Relaxed crystal structures

MgNi5P2 (Immm), relaxed in r2SCAN:
{"group": "Immm", "cell": {"a": 3.445, "b": 6.38, "c": 8.784}, "sites": [["Mg", "2a", 0, 0, 0], ["Ni", "2d", 0.5, 0, 0.5], ["Ni", "8l", 0, 0.1956, 0.3509], ["P", "4j", 0.5, 0, 0.2521]]}

Ni2SiP (Pnma), relaxed in r2SCAN:
{"group": "Pnma", "cell": {"a": 6.024, "b": 4.79, "c": 6.853}, "sites": [["Ni", "8d", 0.237, 0.0012, 0.1251], ["Si", "4c", 0.4307, 0.25, 0.8814], ["P", "4c", 0.4074, 0.25, 0.3706]]}

NiPS (P213), relaxed in r2SCAN:
{"group": "P2_13", "cell": {"a": 5.545}, "sites": [["Ni", "4a", 0.9947, 0.9947, 0.9947], ["P", "4a", 0.3892, 0.3892, 0.3892], ["S", "4a", 0.6108, 0.6108, 0.6108]]}

Ni4B2P (Pnma), relaxed in r2SCAN:
{"group": "Pnma", "cell": {"a": 12.208, "b": 3.065, "c": 6.888}, "sites": [["Ni", "4c", 0.1409, 0.25, 0.9748], ["Ni", "4c", 0.4503, 0.25, 0.7435], ["Ni", "4c", 0.1934, 0.25, 0.4057], ["Ni", "4c", 0.3834, 0.25, 0.1712], ["B", "4c", 0.4782, 0.25, 0.4374], ["B", "4c", 0.0321, 0.25, 0.4851], ["P", "4c", 0.261, 0.25, 0.6945]]}

NiAsP (P213), relaxed in OFR2:
{"group": "P2_13", "cell": {"a": 5.578}, "sites": [["Ni", "4a", 0.9908, 0.9908, 0.9908], ["P", "4a", 0.3807, 0.3807, 0.3807], ["As", "4a", 0.62, 0.62, 0.62]]}

Ni3Si5P (P3m1), relaxed in r2SCAN:
{"group": "P3m1", "cell": {"a": 3.808, "c": 9.478}, "sites": [["Ni", "1a", 0, 0, 0], ["Ni", "1c", "2/3", "1/3", 0.3394], ["Ni", "1b", "1/3", "2/3", 0.6737], ["P", "1a", 0, 0, 0.2519], ["Si", "1a", 0, 0, 0.7562], ["Si", "1c", "2/3", "1/3", 0.5862], ["Si", "1c", "2/3", "1/3", 0.0807], ["Si", "1b", "1/3", "2/3", 0.92], ["Si", "1b", "1/3", "2/3", 0.429]]}

Ni2GeP (Pbca), relaxed in r2SCAN:
{"group": "Pbca", "cell": {"a": 4.931, "b": 13.911, "c": 6.043}, "sites": [["Ni", "8c", 0.0009, 0.0748, 0.2443], ["Ni", "8c", -0.0015, 0.6972, 0.7476], ["Ge", "8c", 0.2439, 0.0594, 0.5926], ["P", "8c", 0.2454, 0.687, 0.0725]]}

Ni2SiP (Pnma), relaxed in r2SCAN:
{"group": "Pnma", "cell": {"a": 12.034, "b": 3.41, "c": 4.81}, "sites": [["Ni", "4c", 0.1044, 0.25, 0.0051], ["Ni", "4c", 0.1277, 0.25, 0.5069], ["Si", "4c", 0.2881, 0.25, 0.2598], ["P", "4c", 0.4568, 0.25, 0.7805]]}

Ni2SiP (P21/m), relaxed in r2SCAN:
{"group": "P2_1/m", "cell": {"a": 4.932, "b": 3.392, "c": 5.812, "beta": 90.07}, "sites": [["Ni", "2e", 0.0062, 0.25, 0.204], ["Ni", "2e", 0.5064, 0.25, 0.2765], ["Si", "2e", 0.1978, 0.25, 0.5771], ["P", "2e", 0.7076, 0.25, 0.9132]]}
